Relaxed structures: P63/mmc TaS2(0001) on P63/mmc Ti2AlC(0001)

7 cells of TaS2(0001) on 9 of Ti2AlC(0001), with [1-540] along [11-20]; the film is strained by +4.2% and +4.2% in the plane and −0.3% along its normal. The learned potential PET-MAD placed the film on the substrate, for up to three pairs of terminations. DFT then relaxed up to 6 Å on each side of the interface, with the rest of the substrate held and the rest of the film rigid, and the same atoms of each slab alone.

The interface (18 Al, 18 C, 28 S, 14 Ta and 36 Ti atoms), relaxed in r2SCAN+rVV10:
114
Lattice="9.156 0 0 -4.578 7.9293 0 0 0 35.84" pbc="T T F"
Al 0.006 1.76 6.703
Al 3.058 1.76 6.703
Al 6.11 1.76 6.703
Al -1.52 4.403 6.703
Al 1.532 4.403 6.703
Al 4.584 4.403 6.703
Al -3.046 7.046 6.703
Al 0.006 7.046 6.703
Al 3.058 7.046 6.703
Ti 1.527 0.881 8.936
Ti 4.579 0.881 8.936
Ti 7.631 0.881 8.936
Ti 0.001 3.524 8.936
Ti 3.053 3.524 8.936
Ti 6.105 3.524 8.936
Ti -1.525 6.167 8.936
Ti 1.527 6.167 8.936
Ti 4.579 6.167 8.936
C 0.001 -0.001 10.099
C 3.053 -0.001 10.099
C 6.105 -0.001 10.099
C -1.525 2.642 10.099
C 1.527 2.642 10.099
C 4.579 2.642 10.099
C -3.051 5.285 10.099
C 0.001 5.285 10.099
C 3.053 5.285 10.099
Ti 0.001 1.762 11.245
Ti 3.053 1.762 11.245
Ti 6.105 1.762 11.245
Ti -1.525 4.405 11.245
Ti 1.527 4.405 11.245
Ti 4.579 4.405 11.245
Ti -3.051 7.048 11.245
Ti 0.001 7.048 11.245
Ti 3.053 7.048 11.245
Al 1.526 0.881 13.494
Al 4.578 0.881 13.494
Al 7.63 0.881 13.494
Al 0 3.524 13.494
Al 3.052 3.524 13.494
Al 6.104 3.524 13.494
Al -1.526 6.167 13.494
Al 1.526 6.167 13.494
Al 4.578 6.167 13.494
Ti 6.095 1.742 15.723
Ti -1.504 4.404 15.726
Ti 4.573 4.429 15.726
Ti 0.024 1.745 15.769
Ti 3.019 1.745 15.763
Ti 1.531 4.394 15.755
Ti -0.018 7.043 15.76
Ti -3.05 7.078 15.774
Ti 3.059 7.061 15.761
C 7.631 2.616 16.893
C 4.556 2.66 16.882
C -3.022 5.296 16.899
C 0.024 5.276 16.886
C 3.049 5.315 16.889
C 1.503 7.907 16.893
C 3.052 0.002 16.973
C 1.521 2.649 16.96
C 4.575 7.924 16.973
Ti 6.102 3.519 17.908
Ti 4.584 0.928 18.005
Ti 7.592 0.857 18.016
Ti -0.039 3.509 18.031
Ti 3.048 3.56 17.996
Ti 4.621 6.14 18.034
Ti -1.487 6.151 18.027
Ti 1.533 6.156 18.055
Ti 1.513 0.894 18.163
S -0.399 1.473 20.045
S -2.607 7.019 20.033
S 5.497 0.215 20.108
S 2.839 2.337 20.063
S 0.099 4.851 20.057
S 3.357 5.849 20.079
S 6.023 3.622 20.244
Ta 1.467 0.969 21.635
Ta 2.089 4.324 21.598
Ta -0.542 6.685 21.613
Ta 2.833 7.794 21.637
Ta 4.758 2.067 21.684
Ta -1.131 3.289 21.665
Ta 5.331 5.518 21.666
S 5.421 0.176 23.123
S -0.487 1.38 23.121
S 2.768 2.484 23.114
S 0.164 4.802 23.099
S 3.359 5.864 23.107
S -2.48 7.011 23.118
S 6.038 3.626 23.168
S 3.405 0.593 26.088
S 6.675 1.726 26.088
S 0.789 2.859 26.088
S 4.059 3.991 26.088
S -1.827 5.124 26.088
S 1.443 6.257 26.088
S 4.713 7.39 26.088
Ta 1.443 0.97 27.589
Ta 4.713 2.103 27.589
Ta -1.173 3.235 27.589
Ta 2.097 4.368 27.589
Ta 5.367 5.501 27.589
Ta -0.519 6.634 27.589
Ta 2.751 7.766 27.589
S 3.403 0.588 29.105
S 6.673 1.721 29.105
S 0.787 2.854 29.105
S 4.057 3.987 29.105
S -1.829 5.12 29.105
S 1.441 6.252 29.105
S 4.711 7.385 29.105

The strained slab of P63/mmc TaS2(0001) alone (28 S and 14 Ta atoms), relaxed in r2SCAN+rVV10:
42
Lattice="9.156 0 0 -4.578 7.9293 0 0 0 22.4" pbc="T T F"
S 5.487 0.204 6.685
S -0.399 1.337 6.684
S 2.872 2.47 6.684
S 6.141 3.603 6.684
S 0.255 4.736 6.684
S 3.525 5.869 6.685
S -2.361 7.001 6.684
Ta 1.575 0.962 8.201
Ta 4.847 2.095 8.201
Ta -1.04 3.226 8.201
Ta 2.23 4.358 8.201
Ta 5.5 5.492 8.201
Ta -0.386 6.624 8.201
Ta 2.884 7.76 8.201
S 5.483 0.205 9.708
S -0.403 1.338 9.709
S 2.867 2.47 9.708
S 6.138 3.604 9.708
S 0.251 4.736 9.708
S 3.521 5.869 9.707
S -2.365 7.002 9.708
S 3.398 0.615 12.675
S 6.668 1.748 12.675
S 0.782 2.881 12.675
S 4.051 4.014 12.675
S -1.834 5.146 12.675
S 1.436 6.279 12.675
S 4.706 7.412 12.675
Ta 1.436 0.992 14.175
Ta 4.706 2.125 14.175
Ta -1.18 3.258 14.175
Ta 2.09 4.39 14.175
Ta 5.36 5.523 14.175
Ta -0.526 6.656 14.175
Ta 2.744 7.789 14.175
S 3.395 0.611 15.692
S 6.665 1.743 15.692
S 0.779 2.876 15.692
S 4.049 4.009 15.692
S -1.837 5.142 15.692
S 1.433 6.274 15.692
S 4.703 7.407 15.692
